Relaxed crystal structures

HfGeO4 (I41/amd), no spin, relaxed in r2SCAN:
{"group": "I4_1/amd", "origin": 2, "cell": {"a": 6.672, "c": 6.258}, "sites": [["Hf", "4a", 0, 0.75, 0.125], ["Ge", "4b", 0, 0.25, 0.375], ["O", "16h", 0, 0.0624, 0.1804]]}
